Relaxed structures: Pnma PdSi(101) on Fddd TiSi2(001)

4 cells of PdSi(101) on 6 of TiSi2(001), with [10-1] along [3-10]; the film is strained by +4.6% and −0.7% in the plane and −1.7% along its normal. The learned potential PET-MAD placed the film on the substrate, for up to three pairs of terminations. DFT then relaxed up to 6 Å on each side of the interface, with the rest of the substrate held and the rest of the film rigid, and the same atoms of each slab alone.

The interface (48 Pd, 120 Si and 36 Ti atoms), relaxed in r2SCAN+rVV10:
204
Lattice="-0.0416 8.2623 0 -14.2694 0 0 0 0 36" pbc="T T F"
Si -11.888 1.488 6.538
Si -7.131 1.488 6.538
Si -2.375 1.488 6.538
Si -9.537 2.642 6.54
Si -4.78 2.642 6.54
Si -0.024 2.642 6.54
Ti -11.916 4.13 6.516
Ti -7.16 4.13 6.516
Ti -2.403 4.13 6.516
Si -14.287 5.619 6.538
Si -9.531 5.619 6.538
Si -4.774 5.619 6.538
Si -11.936 6.773 6.54
Si -7.179 6.773 6.54
Si -2.423 6.773 6.54
Ti -9.559 8.261 6.516
Ti -4.802 8.261 6.516
Ti -0.046 8.261 6.516
Ti -11.892 -0.001 8.619
Ti -7.136 -0.001 8.619
Ti -2.379 -0.001 8.619
Si -14.249 1.376 8.646
Si -9.492 1.376 8.646
Si -4.736 1.376 8.646
Si -11.935 2.752 8.645
Si -7.179 2.752 8.645
Si -2.422 2.752 8.645
Ti -9.535 4.131 8.619
Ti -4.778 4.131 8.619
Ti -0.022 4.131 8.619
Si -11.891 5.507 8.646
Si -7.135 5.507 8.646
Si -2.378 5.507 8.646
Si -9.578 6.883 8.645
Si -4.821 6.883 8.645
Si -0.065 6.883 8.645
Si -13.111 0.661 10.751
Si -8.355 0.661 10.751
Si -3.598 0.661 10.751
Ti -10.713 2.065 10.754
Ti -5.957 2.065 10.754
Ti -1.2 2.065 10.754
Si -13.075 3.47 10.751
Si -8.318 3.47 10.751
Si -3.562 3.47 10.751
Si -10.754 4.792 10.751
Si -5.997 4.792 10.751
Si -1.241 4.792 10.751
Ti -13.112 6.197 10.754
Ti -8.356 6.197 10.754
Ti -3.599 6.197 10.754
Si -10.717 7.601 10.751
Si -5.961 7.601 10.751
Si -1.204 7.601 10.751
Si -10.73 0.659 12.87
Si -5.98 0.669 12.868
Si -1.228 0.675 12.878
Ti -13.086 2.062 12.865
Ti -8.338 2.067 12.871
Ti -3.574 2.06 12.867
Si -10.686 3.463 12.872
Si -5.935 3.462 12.873
Si -1.191 3.475 12.862
Si -13.142 4.8 12.871
Si -8.39 4.794 12.873
Si -3.632 4.796 12.88
Ti -10.736 6.193 12.877
Ti -5.984 6.194 12.863
Ti -1.222 6.203 12.873
Si -13.088 7.598 12.866
Si -8.338 7.595 12.874
Si -3.573 7.596 12.871
Si -0.068 2.743 14.947
Ti -9.512 0.006 15.02
Si -11.842 1.383 14.991
Si -7.133 1.358 14.979
Si -2.394 1.375 15.039
Si -9.563 2.728 15.017
Si -4.767 2.734 14.975
Ti -11.922 4.114 14.991
Ti -7.172 4.129 14.997
Ti -2.401 4.124 15.022
Si -14.287 5.531 15.014
Si -9.499 5.526 15.022
Si -4.784 5.546 14.998
Si -11.993 6.872 14.996
Si -7.182 6.883 14.988
Si -2.445 6.879 15.004
Ti -0.054 8.238 14.988
Ti -4.809 8.26 14.989
Si -14.182 1.429 16.976
Si -7.019 2.688 17.032
Si -9.409 1.43 17.143
Si -4.885 1.454 17.056
Si -12.036 2.671 17.079
Si -2.323 2.691 17.15
Ti -4.796 4.119 17.123
Ti -0.022 4.138 17.104
Si -11.76 5.502 17.08
Si -7.204 5.558 17.083
Si -2.61 5.554 17.075
Si -9.708 6.904 17.123
Si -4.69 6.894 17.117
Ti -2.415 0.01 17.221
Ti -9.517 4.091 17.181
Si -0.111 6.872 17.159
Ti -11.925 8.244 17.174
Ti -7.179 8.193 17.173
Pd -7.805 1.899 19.13
Pd -10.866 1.985 19.061
Pd -3.721 2.016 19.071
Pd -0.671 1.995 19.105
Pd -5.768 6.094 19.122
Pd -12.902 6.16 19.095
Pd -8.788 6.087 19.162
Pd -1.662 6.184 19.161
Si -7.286 4.205 19.326
Si -10.884 4.556 19.318
Si -3.684 4.588 19.354
Si -0.194 4.331 19.598
Si -10.885 7.711 19.58
Si -3.771 7.746 19.581
Si -7.381 7.929 19.975
Si -0.252 8.015 19.953
Si -12.793 1.592 20.633
Si -5.639 1.578 20.634
Si -9.342 1.497 20.87
Si -2.185 1.495 20.854
Si -12.758 5.039 21.375
Si -9.149 4.992 21.386
Si -5.644 5.021 21.387
Si -2.03 5.012 21.376
Pd -7.375 3.242 21.595
Pd -0.262 3.212 21.649
Pd -10.989 3.321 21.566
Pd -3.845 3.326 21.575
Pd -9.271 7.437 21.615
Pd -12.7 7.466 21.594
Pd -5.543 7.466 21.571
Pd -2.11 7.45 21.647
Pd -12.73 1.568 23.13
Pd -5.597 1.572 23.127
Pd -10.986 5.676 23.128
Pd -7.414 5.703 23.119
Pd -3.849 5.683 23.13
Pd -0.277 5.697 23.142
Pd -9.192 1.581 23.195
Pd -2.062 1.572 23.196
Si -7.408 8.115 23.313
Si -0.273 8.115 23.339
Si -11.009 8.117 23.37
Si -3.872 8.12 23.377
Si -10.966 3.297 23.988
Si -7.398 3.297 23.988
Si -3.831 3.297 23.988
Si -0.264 3.297 23.988
Si -12.765 5.316 24.807
Si -9.198 5.316 24.807
Si -5.63 5.316 24.807
Si -2.063 5.316 24.807
Si -12.738 0.488 25.44
Si -9.17 0.488 25.44
Si -5.603 0.488 25.44
Si -2.036 0.488 25.44
Pd -12.749 2.927 25.642
Pd -9.182 2.927 25.642
Pd -5.615 2.927 25.642
Pd -2.048 2.927 25.642
Pd -10.987 7.032 25.639
Pd -7.42 7.032 25.639
Pd -3.852 7.032 25.639
Pd -0.285 7.032 25.639
Pd -10.965 1.186 27.118
Pd -7.397 1.186 27.118
Pd -3.83 1.186 27.118
Pd -0.263 1.186 27.118
Pd -12.758 5.303 27.165
Pd -9.191 5.303 27.165
Pd -5.624 5.303 27.165
Pd -2.056 5.303 27.165
Si -10.971 3.646 27.432
Si -7.404 3.646 27.432
Si -3.836 3.646 27.432
Si -0.269 3.646 27.432
Si -10.992 7.132 28.082
Si -7.424 7.132 28.082
Si -3.857 7.132 28.082
Si -0.289 7.132 28.082
Si -12.751 0.861 28.923
Si -9.183 0.861 28.923
Si -5.616 0.861 28.923
Si -2.049 0.861 28.923
Si -12.758 4.292 29.507
Si -9.191 4.292 29.507
Si -5.624 4.292 29.507
Si -2.056 4.292 29.507
Pd -10.978 2.615 29.551
Pd -7.411 2.615 29.551
Pd -3.843 2.615 29.551
Pd -0.276 2.615 29.551
Pd -12.777 6.741 29.561
Pd -9.21 6.741 29.561
Pd -5.642 6.741 29.561
Pd -2.075 6.741 29.561

The strained slab of Pnma PdSi(101) alone (48 Pd and 48 Si atoms), relaxed in r2SCAN+rVV10:
96
Lattice="-0.0416 8.2623 0 -14.2694 0 0 0 0 24" pbc="T T F"
Pd -12.784 5.968 6.84
Pd -9.201 5.966 6.84
Pd -5.652 5.968 6.84
Pd -2.063 5.966 6.84
Pd -10.975 1.874 6.858
Pd -7.406 1.869 6.86
Pd -3.84 1.875 6.858
Pd -0.271 1.869 6.859
Si -10.991 4.321 6.886
Si -7.424 4.312 6.884
Si -3.856 4.323 6.887
Si -0.286 4.312 6.882
Si -10.998 7.739 7.446
Si -7.43 7.739 7.444
Si -3.864 7.739 7.445
Si -0.295 7.739 7.445
Si -12.755 1.439 8.317
Si -9.193 1.439 8.315
Si -5.62 1.439 8.316
Si -2.057 1.44 8.315
Si -12.772 4.954 8.977
Si -9.203 4.952 8.977
Si -5.635 4.954 8.977
Si -2.067 4.953 8.977
Pd -10.985 3.294 9.231
Pd -7.414 3.291 9.231
Pd -3.848 3.294 9.231
Pd -0.28 3.29 9.231
Pd -12.785 7.398 9.276
Pd -9.217 7.397 9.275
Pd -5.65 7.398 9.276
Pd -2.083 7.398 9.274
Pd -12.758 1.564 10.763
Pd -9.193 1.565 10.762
Pd -5.622 1.564 10.763
Pd -2.058 1.564 10.762
Pd -10.998 5.672 10.764
Pd -7.431 5.672 10.764
Pd -3.864 5.672 10.763
Pd -0.297 5.672 10.763
Si -11.009 8.108 10.966
Si -7.442 8.108 10.966
Si -3.874 8.108 10.966
Si -0.308 8.108 10.966
Si -10.981 3.282 11.594
Si -7.414 3.282 11.594
Si -3.846 3.282 11.594
Si -0.279 3.282 11.594
Si -12.78 5.301 12.412
Si -9.213 5.301 12.412
Si -5.646 5.301 12.412
Si -2.078 5.301 12.412
Si -12.753 0.474 13.046
Si -9.186 0.474 13.046
Si -5.618 0.474 13.046
Si -2.051 0.474 13.046
Pd -12.765 2.913 13.248
Pd -9.197 2.913 13.248
Pd -5.63 2.913 13.248
Pd -2.063 2.913 13.248
Pd -11.002 7.018 13.245
Pd -7.435 7.018 13.245
Pd -3.867 7.018 13.245
Pd -0.3 7.018 13.245
Pd -10.98 1.171 14.723
Pd -7.413 1.171 14.723
Pd -3.845 1.171 14.723
Pd -0.278 1.171 14.723
Pd -12.774 5.289 14.771
Pd -9.206 5.289 14.771
Pd -5.639 5.289 14.771
Pd -2.071 5.289 14.771
Si -10.986 3.631 15.038
Si -7.419 3.631 15.038
Si -3.852 3.631 15.038
Si -0.284 3.631 15.038
Si -11.007 7.118 15.688
Si -7.439 7.118 15.688
Si -3.872 7.118 15.688
Si -0.305 7.118 15.688
Si -12.766 0.847 16.529
Si -9.199 0.847 16.529
Si -5.631 0.847 16.529
Si -2.064 0.847 16.529
Si -12.774 4.277 17.112
Si -9.206 4.277 17.112
Si -5.639 4.277 17.112
Si -2.071 4.277 17.112
Pd -10.993 2.601 17.156
Pd -7.426 2.601 17.156
Pd -3.859 2.601 17.156
Pd -0.291 2.601 17.156
Pd -12.792 6.726 17.166
Pd -9.225 6.726 17.166
Pd -5.657 6.726 17.166
Pd -2.09 6.726 17.166
